Relaxed structures from a DFT study of an O vacancy holding one H in amorphous In-Ga-Sn-Zn oxide (In:Ga:Sn:Zn = 2:1:1:2)

They can include metastable forms and reference structures, such as a clean host or a free molecule. Learned potentials proposed many of the starting structures, and made any amorphous part.

A periodic cell (Ga10HIn20O84Sn10Zn20, charge +1), relaxed in HSE06:
145
Lattice="12.0688 0 0 0 12.0688 0 0 0 12.0688" pbc="T T T"
O 3.525 8.936 0.041
In 1.001 11.893 0.186
O 4.734 1.745 0.261
O 5.561 4.248 0.446
O 9.621 1.911 0.75
O 5.533 11.24 0.718
O 2.444 4.034 0.842
Ga 0.644 8.058 0.839
O 7.53 8.938 0.825
O 0.566 1.808 1.012
O 10.989 11.72 0.979
O 0.968 9.882 1.052
O 8.945 4.563 1.216
Zn 5.935 7.821 1.268
O 3.935 6.346 1.421
O 2.913 11.708 1.4
O 9.901 9.006 1.815
O 11.971 6.746 1.927
Sn 3.008 9.627 1.868
In 5.513 1.821 2.119
In 10.841 5.014 2.056
Ga 5.178 5.112 2.05
Sn 10.919 1.306 2.153
Zn 1.894 2.767 2.183
O 6.726 6.166 2.204
In 2.024 5.872 2.397
Zn 11.486 10.424 2.377
O 2.004 7.999 2.466
Ga 8.239 9.344 2.519
Zn 8.588 3.301 2.623
O 4.919 9.017 2.586
O 7.419 1.819 2.748
Zn 5.642 10.845 2.665
O 7.565 10.982 2.855
O 0.692 4.279 2.95
O 10.579 3.064 3.112
O 5.197 3.587 3.125
Zn 10.848 7.852 3.117
O 0.398 0.154 3.164
In 2.585 0.349 3.52
O 4.813 0.368 3.514
O 9.835 6.301 3.591
Ga 8.065 0.436 3.742
O 9.881 0.442 3.725
O 2.615 10.307 3.729
O 3.35 5.081 3.861
O 7.607 8.33 3.897
Sn 7.803 6.307 3.997
O 11.653 9.367 4.023
H 0.214 0.437 4.085
Ga 3.415 3.239 4.253
O 8.043 4.253 4.292
Ga 0.024 3.57 4.543
In 1.584 8.657 4.592
O 0.972 6.625 4.704
In 5.321 8.426 4.67
Zn 6.31 3.453 4.805
O 5.968 6.428 4.883
O 0.181 1.833 5.093
O 7.148 0.468 5.327
Ga 5.241 0.373 5.405
O 4.722 2.437 5.438
Zn 11.233 6.347 5.354
O 3.454 7.801 5.419
O 5.51 10.391 5.37
O 2.594 0.441 5.648
Zn 10.5 1.103 5.559
O 1.868 3.647 5.581
O 10.924 4.49 5.657
In 2.626 5.775 5.7
Zn 10.811 9.936 5.73
O 8.446 6.202 6.032
Zn 7.332 10.604 5.969
O 9.156 2.193 6.343
Sn 8.967 4.176 6.259
O 11.002 7.925 6.438
O 8.967 9.778 6.35
O 11.345 11.65 6.415
Sn 1.526 1.86 6.683
O 6.806 3.979 6.661
O 1.528 9.238 6.72
Zn 8.971 7.883 6.79
Zn 2.417 10.984 6.871
In 6.095 5.943 6.954
O 4.935 0.548 7.249
O 4.07 5.084 7.199
O 5.564 7.907 7.434
In 3.489 8.097 7.544
Zn 8.258 1.075 7.672
In 5.078 2.729 7.667
O 1.816 6.652 7.677
O 11.927 1.984 7.869
O 7.324 11.29 7.922
O 2.872 2.647 8.024
Sn 0.233 8.148 7.973
O 1.597 0.15 8.15
O 9.468 4.479 8.23
O 3.746 10.19 8.217
Sn 11.632 12.02 8.369
O 11.121 9.903 8.507
O 7.024 2.203 8.595
O 8.292 8.204 8.626
Sn 5.463 11.206 8.591
In 2.535 4.763 8.665
In 8.972 10.16 8.688
Zn 11.056 3.463 8.769
O 9.676 0.183 8.889
O 7.008 5.861 8.891
Zn 7.681 4.041 9.038
O 11.082 6.923 9.053
Zn 9.097 6.534 9.337
Zn 2.835 1.081 9.442
In 6.255 7.756 9.51
O 0.645 4.481 9.609
O 3.887 7.81 9.665
O 1.128 8.818 9.666
O 4.982 3.146 9.85
O 6.083 9.829 9.971
O 4.908 0.349 10.078
In 2.929 9.632 10.177
O 10.741 2.527 10.545
O 3.368 5.207 10.515
Zn 11.539 9.687 10.463
O 11.809 11.714 10.481
In 6.513 1.935 10.621
In 12.023 6.235 10.721
O 2.398 2.278 10.878
O 9.163 9.98 10.921
O 2.625 11.55 10.897
O 7.937 3.665 10.96
In 9.899 0.51 11.137
O 7.801 0.435 11.193
O 8.733 6.775 11.292
In 0.629 3.19 11.387
Sn 3.904 3.541 11.526
Sn 3.696 6.911 11.519
O 5.756 7.032 11.51
In 7.133 10.598 11.617
O 11.239 8.159 11.667
Ga 9.601 3.502 11.801
O 1.628 6.887 11.839
Ga 4.149 12.064 11.908
O 11.29 4.667 12.024
Zn 7.352 5.427 12.024
Ga 9.333 8.384 12.008

A periodic cell (Ga10HIn20O84Sn10Zn20, charge +1), relaxed in r2SCAN:
145
Lattice="12.0688 0 0 0 12.0688 0 0 0 12.0688" pbc="T T T"
O 3.556 8.926 0.07
O 4.852 1.748 0.179
O 5.655 4.345 0.332
In 0.989 11.868 0.306
O 0.521 1.869 0.9
O 9.545 1.918 0.851
Ga 0.649 8.011 0.857
O 7.534 8.926 0.883
O 5.592 11.396 0.913
O 10.855 11.673 0.879
O 0.976 9.832 1.016
O 2.945 3.721 1.15
O 8.955 4.555 1.202
Zn 5.948 7.808 1.3
O 2.956 11.708 1.409
O 3.897 6.261 1.481
H 3.663 3.581 1.798
O 9.912 9.005 1.843
Sn 3.023 9.647 1.896
In 10.869 4.955 2.042
Ga 5.253 5.067 2.006
O 11.98 6.711 1.96
In 5.596 1.485 2.067
Sn 10.929 1.211 2.173
O 6.751 6.152 2.199
Zn 1.732 2.621 2.254
Zn 11.497 10.408 2.377
Zn 8.628 3.197 2.536
O 2 8.023 2.495
O 4.912 8.951 2.608
Ga 8.256 9.361 2.573
In 2.024 5.942 2.657
O 0.437 0.037 2.779
O 5.095 3.414 2.914
O 0.74 4.244 2.932
O 7.551 10.989 2.947
O 7.353 1.857 3.043
Zn 5.614 10.73 3.031
O 10.628 3.001 3.142
Zn 10.842 7.826 3.131
In 2.355 0.319 3.615
O 4.714 0.322 3.589
O 9.875 6.252 3.606
O 9.897 0.326 3.749
O 2.613 10.289 3.78
Ga 8.091 0.405 3.91
O 3.427 5.011 3.946
O 7.629 8.292 3.924
Sn 7.833 6.259 3.985
O 11.663 9.321 4.036
Ga 3.404 3.154 4.237
O 8.076 4.208 4.217
Ga 0.04 3.5 4.545
Zn 6.376 3.265 4.623
In 1.583 8.64 4.634
O 1.022 6.552 4.683
In 5.324 8.292 4.706
O 5.975 6.318 4.862
O 0.3 1.756 5.048
O 5.531 10.31 5.237
Zn 11.251 6.296 5.326
Ga 5.134 0.403 5.446
O 4.75 2.423 5.409
O 3.441 7.724 5.442
O 7.098 0.418 5.456
Zn 10.652 0.982 5.491
O 1.87 3.625 5.631
O 2.699 0.39 5.711
O 10.956 4.439 5.656
Zn 10.809 9.893 5.714
In 2.663 5.686 5.782
O 8.443 6.149 6.033
Zn 7.296 10.501 5.979
O 9.239 2.079 6.235
Sn 8.973 4.075 6.185
O 8.975 9.737 6.341
O 11.017 7.863 6.425
O 11.44 11.557 6.429
O 6.839 3.884 6.564
Sn 1.553 1.812 6.709
Zn 8.979 7.836 6.77
O 1.55 9.178 6.765
In 6.166 5.871 6.941
Zn 2.417 10.931 6.904
O 4.921 0.526 7.296
O 4.141 4.99 7.268
O 5.578 7.852 7.41
Zn 8.246 0.981 7.529
In 5.119 2.743 7.614
In 3.491 8.042 7.577
O 1.828 6.569 7.702
O 11.934 1.93 7.886
O 7.307 11.187 7.918
Sn 0.218 8.093 7.998
O 2.897 2.589 8.054
O 1.62 0.106 8.18
O 9.455 4.418 8.164
O 3.754 10.141 8.233
Sn 11.64 11.955 8.391
O 7.088 2.127 8.537
O 11.125 9.824 8.546
O 8.271 8.157 8.607
Sn 5.465 11.17 8.625
Zn 10.995 3.405 8.667
In 2.54 4.68 8.698
In 8.973 10.106 8.717
O 9.663 0.116 8.859
O 7.037 5.803 8.909
Zn 7.711 3.97 9.002
O 11.053 6.856 9.06
Zn 9.079 6.496 9.328
Zn 2.855 1.033 9.473
O 0.587 4.416 9.534
In 6.249 7.721 9.524
O 3.893 7.752 9.689
O 1.145 8.74 9.699
O 5.08 3.172 9.759
O 4.918 0.328 10.103
O 6.036 9.8 10.055
In 2.935 9.612 10.209
O 10.634 2.428 10.494
Zn 11.59 9.655 10.51
O 11.851 11.672 10.485
In 6.568 1.883 10.567
O 3.279 5.146 10.605
In 12.018 6.175 10.728
O 2.437 2.342 10.863
O 7.956 3.621 10.926
O 9.136 9.955 10.943
O 2.627 11.554 10.922
O 7.796 0.386 11.229
In 9.88 0.395 11.156
In 0.507 3.01 11.165
O 8.71 6.767 11.286
Sn 4.05 3.497 11.44
O 5.749 7.044 11.546
Sn 3.69 6.881 11.575
O 11.23 8.111 11.682
In 7.094 10.579 11.709
Ga 9.587 3.448 11.805
O 1.623 6.83 11.864
Ga 4.167 12.049 11.94
O 11.323 4.569 12
Zn 7.362 5.414 11.967
Ga 9.33 8.369 12.027

A periodic cell (Ga10HIn20O84Sn10Zn20, charge +1), relaxed in HSE06:
145
Lattice="12.0688 0 0 0 12.0688 0 0 0 12.0688" pbc="T T T"
O 3.505 8.889 0.083
O 4.886 1.7 0.226
O 5.677 4.323 0.328
In 1 11.85 0.321
O 5.552 11.168 0.735
O 9.628 1.879 0.774
Ga 0.66 7.992 0.848
O 7.573 8.912 0.847
O 0.538 1.853 0.885
O 10.89 11.651 0.893
O 0.981 9.813 1.04
O 2.97 3.68 1.16
O 8.971 4.522 1.195
Zn 5.961 7.856 1.269
O 2.973 11.679 1.426
O 3.867 6.228 1.479
O 9.928 8.979 1.839
H 3.622 3.752 1.869
Ga 5.309 5.143 1.949
Sn 3.008 9.629 1.899
In 10.87 4.955 2.024
O 12.001 6.692 1.964
Sn 10.941 1.207 2.154
In 5.495 1.725 2.171
Zn 1.728 2.617 2.249
O 6.786 6.214 2.198
Zn 11.523 10.414 2.403
O 2.007 8.008 2.513
Ga 8.27 9.329 2.547
Zn 8.604 3.234 2.587
O 4.914 8.973 2.607
In 2.005 5.944 2.713
Zn 5.632 10.807 2.703
O 0.46 0.067 2.785
O 7.409 1.78 2.796
O 7.554 10.948 2.886
O 5.186 3.598 2.977
O 0.726 4.234 2.95
O 10.612 3.002 3.104
Zn 10.86 7.819 3.123
O 4.762 0.312 3.544
In 2.37 0.29 3.633
O 9.865 6.253 3.591
O 9.892 0.345 3.712
Ga 8.078 0.398 3.776
O 2.613 10.273 3.78
O 7.641 8.31 3.927
O 3.349 4.976 4.008
Sn 7.836 6.291 4.003
O 11.672 9.313 4.051
O 8.025 4.225 4.243
Ga 3.272 3.137 4.372
Ga 12.042 3.49 4.532
Zn 6.217 3.54 4.721
O 1.014 6.569 4.707
In 5.311 8.364 4.684
In 1.589 8.644 4.652
O 5.984 6.377 4.885
O 0.252 1.778 5.07
Zn 11.239 6.294 5.343
Ga 5.242 0.297 5.397
O 7.155 0.395 5.356
O 4.721 2.428 5.406
O 5.516 10.321 5.38
Zn 10.608 0.981 5.482
O 3.451 7.742 5.457
O 10.912 4.442 5.639
O 2.606 0.392 5.721
O 1.837 3.616 5.693
Zn 10.83 9.887 5.743
In 2.636 5.714 5.821
O 8.453 6.15 6.025
Zn 7.343 10.524 5.968
Sn 8.944 4.087 6.197
O 9.23 2.109 6.273
O 11.032 7.856 6.449
O 8.992 9.723 6.357
O 11.403 11.575 6.451
O 6.804 3.934 6.611
Sn 1.51 1.802 6.729
Zn 8.993 7.827 6.786
O 1.544 9.179 6.773
Zn 2.412 10.94 6.932
In 6.123 5.901 6.97
O 4.946 0.498 7.234
O 4.11 5.004 7.276
O 5.551 7.847 7.462
Zn 8.288 0.997 7.586
In 5.099 2.678 7.615
In 3.482 8.059 7.592
O 1.829 6.584 7.722
O 11.927 1.921 7.906
O 7.325 11.217 7.917
Sn 0.227 8.097 8.013
O 2.894 2.571 8.056
O 1.6 0.105 8.207
O 9.435 4.427 8.162
O 3.748 10.146 8.258
Sn 11.636 11.949 8.405
O 7.068 2.13 8.531
O 11.125 9.826 8.54
O 8.276 8.151 8.611
Sn 5.471 11.161 8.588
Zn 10.984 3.41 8.665
In 2.56 4.667 8.72
In 8.977 10.098 8.694
O 9.675 0.104 8.881
O 7.012 5.812 8.923
Zn 7.682 3.978 9.004
O 11.075 6.854 9.069
Zn 9.085 6.504 9.335
Zn 2.854 1.028 9.49
O 0.615 4.414 9.544
In 6.231 7.711 9.533
O 3.866 7.755 9.706
O 1.138 8.769 9.698
O 5.083 3.121 9.782
O 6.077 9.785 9.983
O 4.917 0.313 10.07
In 2.926 9.606 10.226
O 10.661 2.445 10.466
Zn 11.562 9.651 10.51
O 11.849 11.673 10.494
In 6.587 1.846 10.562
O 3.32 5.121 10.617
In 12.023 6.157 10.726
O 2.45 2.349 10.881
O 7.972 3.589 10.917
O 9.173 9.914 10.917
O 2.63 11.544 10.944
O 7.824 0.356 11.194
In 9.908 0.403 11.166
In 0.516 3.002 11.16
O 8.734 6.741 11.29
Sn 4.072 3.467 11.458
Sn 3.672 6.868 11.578
O 5.719 7.049 11.552
In 7.144 10.537 11.623
O 11.244 8.088 11.687
Ga 9.606 3.428 11.794
O 1.616 6.815 11.842
Ga 4.182 12.023 11.934
O 11.334 4.561 11.996
Zn 7.412 5.376 11.954
Ga 9.351 8.344 12.027

A periodic cell (Ga10HIn20O84Sn10Zn20, charge +1), relaxed in r2SCAN:
145
Lattice="12.0688 0 0 0 12.0688 0 0 0 12.0688" pbc="T T T"
O 3.596 8.938 0.048
O 4.717 1.785 0.229
O 5.628 4.311 0.239
In 0.98 11.88 0.291
O 9.561 1.924 0.842
O 2.48 4.037 0.89
Ga 0.659 8.02 0.853
O 7.508 8.946 0.855
O 5.598 11.456 0.895
O 10.857 11.67 0.89
O 0.523 1.857 0.953
O 0.986 9.835 1.029
O 8.936 4.561 1.186
Zn 5.939 7.795 1.285
O 2.945 11.69 1.413
O 3.988 6.288 1.451
O 9.892 8.994 1.823
Ga 5.292 5.025 1.899
O 11.982 6.723 1.941
Sn 3.03 9.616 1.878
In 5.703 1.41 1.976
In 10.831 5.004 2.021
Sn 10.944 1.209 2.173
Zn 1.835 2.749 2.166
O 6.772 6.136 2.152
In 2.055 5.811 2.442
Zn 11.502 10.416 2.374
Zn 8.589 3.215 2.506
O 2.042 7.955 2.454
Ga 8.234 9.351 2.546
O 4.929 8.967 2.594
O 0.439 0.039 2.819
O 5.283 3.417 2.86
O 7.553 10.99 2.93
O 7.399 1.82 3.019
O 0.648 4.238 2.988
O 10.533 2.987 3.132
Zn 10.838 7.833 3.118
Zn 5.609 10.735 3.05
In 2.368 0.296 3.578
O 4.727 0.353 3.563
O 9.851 6.272 3.584
O 9.932 0.315 3.771
Ga 3.721 3.022 3.845
O 2.629 10.268 3.761
Ga 8.129 0.381 3.904
O 7.603 8.289 3.906
O 3.28 4.836 3.954
Sn 7.81 6.248 3.961
O 11.659 9.329 4.017
O 8.088 4.21 4.225
Ga 11.833 3.499 4.477
In 1.586 8.625 4.58
Zn 6.464 3.212 4.655
O 1.036 6.579 4.674
In 5.361 8.312 4.694
O 5.938 6.306 4.819
O 0.302 1.842 5.032
H 2.006 3.686 5.096
O 5.547 10.345 5.218
O 4.785 2.417 5.339
Zn 11.301 6.323 5.327
Ga 5.179 0.428 5.423
O 7.124 0.444 5.44
O 3.469 7.772 5.415
Zn 10.65 1.005 5.519
O 2.634 0.429 5.681
O 10.855 4.504 5.653
In 2.717 5.785 5.732
Zn 10.825 9.924 5.7
O 1.557 3.861 5.94
O 8.386 6.179 6.033
Zn 7.306 10.531 5.982
Sn 8.94 4.114 6.233
O 9.234 2.113 6.257
O 8.986 9.768 6.327
O 11.014 7.894 6.409
O 11.457 11.587 6.434
O 6.833 3.893 6.58
Sn 1.486 1.796 6.735
Zn 8.98 7.862 6.741
O 1.552 9.206 6.725
In 6.154 5.892 6.912
Zn 2.396 10.96 6.875
O 4.139 4.99 7.213
O 4.914 0.557 7.268
O 5.589 7.887 7.359
Zn 8.248 1.027 7.571
In 5.084 2.772 7.62
In 3.503 8.102 7.556
O 1.856 6.623 7.682
O 11.873 1.935 7.877
O 7.308 11.224 7.908
O 2.868 2.601 8.006
Sn 0.234 8.125 7.969
O 1.604 0.124 8.178
O 9.46 4.451 8.209
O 3.751 10.189 8.21
Sn 11.623 11.969 8.411
O 11.118 9.849 8.536
O 7.048 2.158 8.557
In 2.523 4.71 8.643
O 8.283 8.17 8.588
Sn 5.463 11.212 8.616
In 8.965 10.125 8.715
Zn 11.015 3.426 8.756
O 9.646 0.143 8.878
O 7.014 5.82 8.883
Zn 7.692 3.995 9.006
O 11.075 6.886 9.028
Zn 9.103 6.499 9.293
Zn 2.863 1.053 9.454
In 6.267 7.75 9.491
O 0.608 4.445 9.562
O 3.929 7.808 9.658
O 1.154 8.773 9.673
O 4.96 3.145 9.785
O 6.056 9.831 10.026
O 4.897 0.34 10.11
In 2.944 9.634 10.196
O 10.701 2.466 10.544
O 3.332 5.207 10.5
Zn 11.596 9.669 10.498
O 11.828 11.675 10.492
In 6.494 1.954 10.591
In 12.037 6.224 10.704
O 2.398 2.294 10.844
O 7.957 3.649 10.921
O 9.121 9.986 10.937
O 2.606 11.554 10.919
In 9.869 0.444 11.168
O 7.762 0.456 11.243
O 8.724 6.791 11.248
In 0.594 3.153 11.324
Sn 3.898 3.544 11.5
Sn 3.719 6.895 11.526
O 5.783 7.042 11.506
O 11.238 8.137 11.668
In 7.094 10.617 11.688
Ga 9.596 3.466 11.793
O 1.65 6.874 11.837
Ga 4.124 0.009 11.942
Zn 7.353 5.449 11.895
O 11.284 4.653 11.992
Ga 9.327 8.388 12.008

A periodic cell (Ga10HIn20O84Sn10Zn20, charge +1), relaxed in HSE06:
145
Lattice="12.0688 0 0 0 12.0688 0 0 0 12.0688" pbc="T T T"
O 3.575 8.94 0.057
O 4.709 1.78 0.235
O 5.633 4.307 0.255
In 0.985 11.86 0.312
O 9.596 1.873 0.761
Ga 0.666 8.012 0.844
O 7.495 8.95 0.842
O 0.513 1.852 0.906
O 5.603 11.463 0.893
O 10.877 11.638 0.895
O 2.65 4.057 1.022
O 0.994 9.822 1.052
O 8.952 4.532 1.152
Zn 5.934 7.775 1.291
O 2.951 11.67 1.432
O 4.019 6.338 1.451
O 9.883 8.973 1.813
Ga 5.265 5.018 1.9
O 11.995 6.714 1.931
Sn 3.026 9.603 1.891
In 5.659 1.427 1.994
In 10.833 5.016 1.967
Sn 10.936 1.195 2.13
Zn 1.793 2.759 2.133
O 6.76 6.111 2.178
Zn 11.536 10.42 2.407
Zn 8.559 3.245 2.511
In 2.082 5.806 2.458
O 2.049 7.94 2.467
Ga 8.229 9.333 2.526
O 4.917 8.975 2.599
O 0.454 0.077 2.804
O 7.423 1.783 2.89
O 5.267 3.425 2.897
O 7.569 10.967 2.93
O 10.514 2.984 3.047
O 0.63 4.248 2.983
Zn 10.836 7.82 3.102
Zn 5.626 10.733 3.067
O 9.839 6.254 3.541
In 2.374 0.288 3.598
O 4.734 0.353 3.586
O 9.938 0.352 3.745
Ga 8.133 0.392 3.84
O 2.604 10.259 3.762
Ga 3.686 3.018 3.876
O 7.6 8.273 3.882
O 3.272 4.839 3.972
Sn 7.819 6.254 3.963
O 11.664 9.305 4.027
O 8.067 4.21 4.228
Ga 11.742 3.481 4.405
In 1.596 8.608 4.594
Zn 6.384 3.356 4.688
O 1.063 6.573 4.703
In 5.352 8.301 4.673
O 5.96 6.315 4.851
O 0.281 1.898 5.046
H 1.851 3.729 5.072
O 5.577 10.309 5.201
O 7.156 0.435 5.394
Ga 5.242 0.465 5.417
O 4.784 2.428 5.365
Zn 11.34 6.304 5.358
O 3.484 7.762 5.44
Zn 10.649 1.008 5.517
O 10.832 4.494 5.614
O 2.567 0.442 5.695
Zn 10.841 9.909 5.723
In 2.742 5.774 5.757
O 1.634 3.853 6.006
O 8.408 6.18 6.014
Zn 7.326 10.534 5.97
Sn 8.925 4.121 6.226
O 9.237 2.132 6.273
O 8.996 9.754 6.334
O 11.039 7.875 6.434
O 11.444 11.592 6.441
O 6.835 3.928 6.599
Sn 1.485 1.824 6.74
O 1.556 9.202 6.731
Zn 9 7.853 6.755
In 6.156 5.91 6.942
Zn 2.384 10.973 6.902
O 4.928 0.545 7.248
O 4.154 4.984 7.245
O 5.576 7.875 7.411
Zn 8.254 1.041 7.589
In 5.062 2.767 7.642
In 3.504 8.11 7.573
O 1.877 6.629 7.702
O 11.884 1.928 7.876
O 7.303 11.225 7.902
O 2.867 2.595 8.034
Sn 0.252 8.127 7.984
O 1.593 0.131 8.204
O 9.45 4.458 8.181
O 3.759 10.193 8.226
Sn 11.626 11.966 8.409
O 7.02 2.168 8.546
O 11.122 9.851 8.531
O 8.289 8.181 8.595
Sn 5.466 11.214 8.613
Zn 11.006 3.438 8.694
In 2.544 4.714 8.667
In 8.967 10.129 8.702
O 9.654 0.129 8.869
O 7.026 5.839 8.896
Zn 7.69 4.005 8.998
O 11.103 6.891 9.05
Zn 9.112 6.534 9.327
Zn 2.855 1.07 9.483
O 0.615 4.442 9.537
In 6.264 7.76 9.501
O 3.913 7.822 9.677
O 1.164 8.808 9.665
O 4.95 3.131 9.811
O 6.065 9.839 10.018
O 4.887 0.331 10.102
In 2.947 9.646 10.207
O 10.661 2.468 10.478
O 3.334 5.206 10.527
Zn 11.593 9.668 10.49
O 11.821 11.688 10.493
In 6.49 1.942 10.579
In 12.058 6.2 10.706
O 2.382 2.339 10.869
O 7.94 3.63 10.907
O 9.124 9.991 10.934
O 2.605 11.559 10.946
O 7.755 0.435 11.195
In 9.86 0.403 11.155
In 0.514 3.072 11.22
O 8.734 6.796 11.272
Sn 3.904 3.549 11.526
Sn 3.722 6.906 11.528
O 5.776 7.045 11.493
O 11.249 8.134 11.666
In 7.083 10.616 11.685
Ga 9.577 3.434 11.765
O 1.653 6.873 11.824
Zn 7.348 5.44 11.89
Ga 4.127 0.003 11.958
O 11.305 4.62 11.964
Ga 9.339 8.398 12.011
